Relaxed structures: Fm-3m MgO(100) on P-4m2 AlInP2(100) [zincblende (110)]

8 cells of MgO(100) on 3 of AlInP2(100), with [011] along [001]; the film is strained by +1.4% and −3.9% in the plane and +0.8% along its normal. The learned potential PET-MAD placed the film on the substrate, for up to three pairs of terminations. DFT then relaxed up to 6 Å on each side of the interface, with the rest of the substrate held and the rest of the film rigid, and the same atoms of each slab alone.

The strained slab of Fm-3m MgO(100) alone (72 Mg and 72 O atoms), relaxed in r2SCAN+rVV10:
144
Lattice="0 5.688 0 -11.9988 0 0 0 0 30.24" pbc="T T F"
O -9.501 0.341 6.642
O -6.502 0.341 6.642
O -3.502 0.341 6.642
O -0.502 0.341 6.642
O -9.501 3.185 6.642
O -6.502 3.185 6.642
O -3.502 3.185 6.642
O -0.502 3.185 6.642
Mg -11.001 1.763 6.682
Mg -8.001 1.763 6.682
Mg -5.002 1.763 6.682
Mg -2.002 1.763 6.682
Mg -11.001 4.607 6.682
Mg -8.001 4.607 6.682
Mg -5.002 4.607 6.682
Mg -2.002 4.607 6.682
Mg -9.501 0.341 8.777
Mg -6.501 0.341 8.777
Mg -3.502 0.341 8.777
Mg -0.502 0.341 8.777
O -11.001 1.763 8.783
O -8.001 1.763 8.783
O -5.002 1.763 8.783
O -2.002 1.763 8.783
Mg -9.501 3.185 8.777
Mg -6.501 3.185 8.777
Mg -3.502 3.185 8.777
Mg -0.502 3.185 8.777
O -11.001 4.607 8.783
O -8.001 4.607 8.783
O -5.002 4.607 8.783
O -2.002 4.607 8.783
O -9.501 0.341 10.895
O -6.501 0.341 10.895
O -3.502 0.341 10.895
O -0.502 0.341 10.895
Mg -11.001 1.763 10.896
Mg -8.001 1.763 10.896
Mg -5.001 1.763 10.896
Mg -2.002 1.763 10.896
O -9.501 3.185 10.895
O -6.501 3.185 10.895
O -3.502 3.185 10.895
O -0.502 3.185 10.895
Mg -11.001 4.607 10.896
Mg -8.001 4.607 10.896
Mg -5.001 4.607 10.896
Mg -2.002 4.607 10.896
Mg -9.501 0.341 13.01
Mg -6.501 0.341 13.01
Mg -3.501 0.341 13.01
Mg -0.502 0.341 13.01
O -11.001 1.763 13.01
O -8.001 1.763 13.01
O -5.001 1.763 13.01
O -2.002 1.763 13.01
Mg -9.501 3.185 13.01
Mg -6.501 3.185 13.01
Mg -3.501 3.185 13.01
Mg -0.502 3.185 13.01
O -11.001 4.607 13.01
O -8.001 4.607 13.01
O -5.001 4.607 13.01
O -2.002 4.607 13.01
O -9.501 0.341 15.12
O -6.501 0.341 15.12
O -3.501 0.341 15.12
O -0.502 0.341 15.12
Mg -11.001 1.763 15.12
Mg -8.001 1.763 15.12
Mg -5.001 1.763 15.12
Mg -2.002 1.763 15.12
O -9.501 3.185 15.12
O -6.501 3.185 15.12
O -3.501 3.185 15.12
O -0.502 3.185 15.12
Mg -11.001 4.607 15.12
Mg -8.001 4.607 15.12
Mg -5.001 4.607 15.12
Mg -2.002 4.607 15.12
Mg -9.501 0.341 17.23
Mg -6.501 0.341 17.23
Mg -3.501 0.341 17.23
Mg -0.502 0.341 17.23
O -11.001 1.763 17.23
O -8.001 1.763 17.23
O -5.001 1.763 17.23
O -2.002 1.763 17.23
Mg -9.501 3.185 17.23
Mg -6.501 3.185 17.23
Mg -3.501 3.185 17.23
Mg -0.502 3.185 17.23
O -11.001 4.607 17.23
O -8.001 4.607 17.23
O -5.001 4.607 17.23
O -2.002 4.607 17.23
O -9.502 0.341 19.325
O -6.503 0.341 19.325
O -3.503 0.341 19.325
O -0.503 0.341 19.325
Mg -11.003 1.763 19.343
Mg -8.003 1.763 19.343
Mg -5.003 1.763 19.343
Mg -2.003 1.763 19.343
O -9.502 3.185 19.325
O -6.503 3.185 19.325
O -3.503 3.185 19.325
O -0.503 3.185 19.325
Mg -11.003 4.607 19.343
Mg -8.003 4.607 19.343
Mg -5.003 4.607 19.343
Mg -2.003 4.607 19.343
Mg -9.504 0.341 21.448
Mg -6.504 0.341 21.448
Mg -3.504 0.341 21.448
Mg -0.504 0.341 21.448
O -11.003 1.763 21.43
O -8.004 1.763 21.43
O -5.004 1.763 21.43
O -2.004 1.763 21.43
Mg -9.504 3.185 21.448
Mg -6.504 3.185 21.448
Mg -3.504 3.185 21.448
Mg -0.504 3.185 21.448
O -11.003 4.607 21.43
O -8.004 4.607 21.43
O -5.004 4.607 21.43
O -2.004 4.607 21.43
Mg -11.004 1.763 23.549
Mg -8.004 1.763 23.549
Mg -5.004 1.763 23.549
Mg -2.004 1.763 23.549
Mg -11.004 4.607 23.549
Mg -8.004 4.607 23.549
Mg -5.004 4.607 23.549
Mg -2.004 4.607 23.549
O -9.503 0.342 23.563
O -6.503 0.342 23.563
O -3.503 0.342 23.563
O -0.504 0.342 23.563
O -9.503 3.186 23.563
O -6.503 3.186 23.563
O -3.503 3.186 23.563
O -0.504 3.186 23.563

The interface (15 Al, 15 In, 72 Mg, 72 O and 30 P atoms), relaxed in r2SCAN+rVV10:
204
Lattice="0 5.688 0 -11.9988 0 0 0 0 51.2" pbc="T T F"
P -8.002 1.447 6.569
P -4.002 1.447 6.569
P -0.003 1.447 6.569
Al -10.001 2.474 7.243
Al -6.002 2.474 7.243
Al -2.002 2.474 7.243
In -11.997 0.021 8.694
In -7.998 0.021 8.694
In -3.998 0.021 8.694
P -9.999 4.163 8.861
P -5.999 4.163 8.861
P -2 4.163 8.861
P -7.998 1.526 10.781
P -3.999 1.526 10.781
P 0.001 1.526 10.781
Al -9.998 2.829 10.838
Al -5.998 2.829 10.838
Al -1.999 2.829 10.838
In -7.999 0 12.81
In -4 0 12.81
In 0 0 12.81
P -9.999 4.138 12.81
P -5.999 4.138 12.81
P -2 4.138 12.81
P -7.999 1.55 14.81
P -4 1.55 14.81
P 0 1.55 14.81
Al -9.999 2.844 14.81
Al -5.999 2.844 14.81
Al -2 2.844 14.81
In -7.999 0 16.809
In -4 0 16.809
In 0 0 16.809
P -9.999 4.138 16.809
P -5.999 4.138 16.809
P -2 4.138 16.809
P -7.999 1.55 18.809
P -4 1.55 18.809
P 0 1.55 18.809
Al -9.999 2.844 18.809
Al -5.999 2.844 18.809
Al -2 2.844 18.809
In -11.993 0.003 20.832
In -7.999 0.008 20.81
In -4.005 0.003 20.832
P -10.002 4.134 20.794
P -5.996 4.134 20.795
P -2 4.144 20.771
Al -1.999 2.825 22.735
P -7.999 1.639 22.808
Al -10.061 2.873 22.817
Al -5.938 2.873 22.818
P -3.982 1.525 22.874
P -0.017 1.523 22.874
In -7.999 5.393 24.361
In -3.899 5.483 24.746
P -1.998 3.906 24.76
P -10.029 4.06 24.823
P -5.968 4.061 24.824
In -0.098 5.485 24.751
O -3.551 0.094 27.141
O -0.435 0.096 27.132
Mg -1.994 4.272 27.382
Mg -1.994 1.531 27.452
Mg -10.912 4.278 27.5
Mg -5.073 4.278 27.502
O -9.466 0.056 27.606
O -6.518 0.056 27.608
Mg -10.937 1.497 27.58
Mg -5.048 1.496 27.582
O -3.529 2.897 27.588
O -0.458 2.898 27.587
Mg -7.992 4.288 27.611
Mg -7.992 1.472 27.678
O -9.458 2.867 27.692
O -6.526 2.867 27.693
O -1.993 1.438 29.604
Mg -3.49 2.9 29.632
Mg -0.496 2.9 29.631
O -1.993 4.351 29.602
Mg -9.492 0.039 29.699
Mg -6.493 0.039 29.699
Mg -3.493 0.044 29.716
Mg -0.494 0.044 29.721
O -11.02 1.449 29.691
O -4.965 1.45 29.692
Mg -9.493 2.891 29.718
Mg -6.492 2.891 29.719
O -11.015 4.331 29.679
O -7.993 4.314 29.744
O -4.97 4.33 29.68
O -7.993 1.457 29.761
O -9.506 0.042 31.821
O -6.479 0.042 31.821
O -3.478 0.044 31.804
O -0.507 0.044 31.804
Mg -10.997 1.466 31.803
Mg -7.992 1.46 31.814
Mg -4.987 1.466 31.802
Mg -1.993 1.472 31.8
O -9.506 2.888 31.816
O -6.479 2.888 31.816
O -3.479 2.889 31.783
O -0.507 2.889 31.783
Mg -10.997 4.309 31.803
Mg -7.992 4.312 31.812
Mg -4.988 4.309 31.803
Mg -1.993 4.306 31.803
Mg -9.492 0.042 33.92
Mg -6.493 0.042 33.92
Mg -3.493 0.042 33.92
Mg -0.493 0.042 33.92
O -10.992 1.464 33.92
O -7.992 1.464 33.92
O -4.993 1.464 33.92
O -1.993 1.464 33.92
Mg -9.492 2.886 33.92
Mg -6.493 2.886 33.92
Mg -3.493 2.886 33.92
Mg -0.493 2.886 33.92
O -10.992 4.308 33.92
O -7.992 4.308 33.92
O -4.993 4.308 33.92
O -1.993 4.308 33.92
O -9.492 0.042 36.03
O -6.493 0.042 36.03
O -3.493 0.042 36.03
O -0.493 0.042 36.03
Mg -10.992 1.464 36.03
Mg -7.992 1.464 36.03
Mg -4.993 1.464 36.03
Mg -1.993 1.464 36.03
O -9.492 2.886 36.03
O -6.493 2.886 36.03
O -3.493 2.886 36.03
O -0.493 2.886 36.03
Mg -10.992 4.308 36.03
Mg -7.992 4.308 36.03
Mg -4.993 4.308 36.03
Mg -1.993 4.308 36.03
Mg -9.492 0.042 38.14
Mg -6.493 0.042 38.14
Mg -3.493 0.042 38.14
Mg -0.493 0.042 38.14
O -10.992 1.464 38.14
O -7.992 1.464 38.14
O -4.993 1.464 38.14
O -1.993 1.464 38.14
Mg -9.492 2.886 38.14
Mg -6.493 2.886 38.14
Mg -3.493 2.886 38.14
Mg -0.493 2.886 38.14
O -10.992 4.308 38.14
O -7.992 4.308 38.14
O -4.993 4.308 38.14
O -1.993 4.308 38.14
O -9.494 0.042 40.235
O -6.494 0.042 40.235
O -3.494 0.042 40.235
O -0.495 0.042 40.235
O -9.494 2.886 40.235
O -6.494 2.886 40.235
O -3.494 2.886 40.235
O -0.495 2.886 40.235
Mg -10.994 1.464 40.253
Mg -7.994 1.464 40.253
Mg -4.995 1.464 40.253
Mg -1.995 1.464 40.253
Mg -10.994 4.308 40.253
Mg -7.994 4.308 40.253
Mg -4.995 4.308 40.253
Mg -1.995 4.308 40.253
O -10.995 1.464 42.34
O -7.995 1.464 42.34
O -4.995 1.464 42.34
O -1.996 1.464 42.34
O -10.995 4.308 42.34
O -7.995 4.308 42.34
O -4.995 4.308 42.34
O -1.996 4.308 42.34
Mg -9.495 0.042 42.359
Mg -6.495 0.042 42.359
Mg -3.496 0.042 42.359
Mg -0.496 0.042 42.359
Mg -9.495 2.886 42.359
Mg -6.495 2.886 42.359
Mg -3.496 2.886 42.359
Mg -0.496 2.886 42.359
O -9.494 0.042 44.473
O -6.495 0.042 44.473
O -3.495 0.042 44.473
O -0.495 0.042 44.473
Mg -10.995 1.464 44.459
Mg -7.995 1.464 44.459
Mg -4.995 1.464 44.459
Mg -1.996 1.464 44.459
O -9.494 2.886 44.473
O -6.495 2.886 44.473
O -3.495 2.886 44.473
O -0.495 2.886 44.473
Mg -10.995 4.308 44.459
Mg -7.995 4.308 44.459
Mg -4.995 4.308 44.459
Mg -1.996 4.308 44.459
